Relaxed surfaces of La2YAlO6 (Cmc21)

Miller indices refer to the conventional cell with roughly a = 9.2 Å, b = 11.4 Å, c = 5.5 Å. A slab's termination, or an adsorbate's site, needn't be the most stable one. Unless it was free, the lattice is the bulk crystal's, which may come from another functional.

A (110) slab (4 Al, 8 La, 24 O and 4 Y atoms), relaxed in r2SCAN+rVV10:
40
Lattice="5.4951 0 0 0 7.3608 0 0 0 29.2862" pbc="T T F"
La 3.065 3.671 8.18
O 2.557 5.98 8.163
O 2.097 1.642 8.329
Al 2.929 0.19 8.914
O 4.622 0.431 9.324
La 0.412 5.786 9.636
O 4.688 3.67 9.676
O 1.911 3.901 10.086
Y 0.654 1.984 10.292
O 1.944 0.02 10.441
O 4.815 5.772 11.706
Y 3.422 3.792 11.771
O 4.693 1.939 12.009
O 1.955 2.169 12.259
La 3.225 0.18 12.422
O 1.993 5.347 13.004
Al 0.249 5.549 13.21
O 4.813 4.148 13.796
La 0.465 2.074 14.03
O 5.212 6.889 14.252
O 2.464 0.472 15.035
La 3.213 5.287 15.256
O 2.066 3.213 15.491
Al 2.997 1.812 16.076
O 4.74 2.014 16.283
La 0.478 7.181 16.864
O 4.702 5.192 17.027
O 1.946 5.421 17.277
Y 0.674 3.569 17.515
O 2.067 1.589 17.58
O 4.692 7.341 18.846
Y 3.402 5.377 18.994
O 4.659 3.459 19.2
O 1.941 3.691 19.611
La 3.159 1.574 19.65
O 1.875 6.93 19.962
Al 0.182 7.171 20.372
O 4.845 5.719 20.957
O 5.304 1.381 21.123
La 0.317 3.69 21.107

A (110) slab (6 Al, 12 La, 36 O and 6 Y atoms), relaxed in r2SCAN+rVV10 with the first 26 atoms held:
60
Lattice="5.4951 0 0 0 7.3608 0 0 0 36.4923" pbc="T T F"
O 4.79 4.159 13.759
La 0.437 2.092 14.029
O 5.169 6.89 14.26
O 2.421 0.471 15.026
La 3.184 5.269 15.258
O 2.042 3.202 15.527
Al 2.965 1.785 16.095
O 4.707 2 16.269
La 0.437 7.186 16.817
O 4.687 5.167 17.03
O 1.939 5.472 17.278
Y 0.688 3.559 17.537
O 2.042 1.519 17.597
O 4.79 7.343 18.895
Y 3.435 5.303 18.955
O 4.687 3.39 19.215
O 1.939 3.695 19.463
La 3.184 1.676 19.676
O 1.96 6.862 20.223
Al 0.217 7.077 20.397
O 4.79 5.66 20.965
La 0.437 3.594 21.235
O 5.169 1.03 21.466
O 2.421 1.972 22.232
La 3.184 6.77 22.464
O 2.042 4.703 22.734
La 3.043 3.684 8.178
O 2.537 5.995 8.162
O 2.074 1.657 8.329
Al 2.909 0.205 8.913
O 4.605 0.45 9.309
La 0.39 5.804 9.629
O 4.664 3.684 9.679
O 1.887 3.915 10.082
Y 0.632 1.996 10.29
O 1.925 0.034 10.441
O 4.792 5.802 11.696
Y 3.403 3.803 11.763
O 4.669 1.943 12.006
O 1.931 2.187 12.263
La 3.194 0.192 12.433
O 1.966 5.356 13.011
Al 0.222 5.569 13.2
Al 2.969 3.293 23.292
O 4.713 3.506 23.482
La 0.447 1.309 24.059
O 4.678 6.675 24.229
O 1.921 6.919 24.486
Y 0.655 5.059 24.729
O 2.044 3.06 24.796
O 4.673 1.468 26.052
Y 3.379 6.866 26.202
O 4.634 4.947 26.41
O 1.917 5.178 26.814
La 3.137 3.058 26.864
O 1.857 1.052 27.184
Al 0.162 1.297 27.579
O 4.822 7.206 28.163
O 5.285 2.868 28.33
La 0.295 5.178 28.314
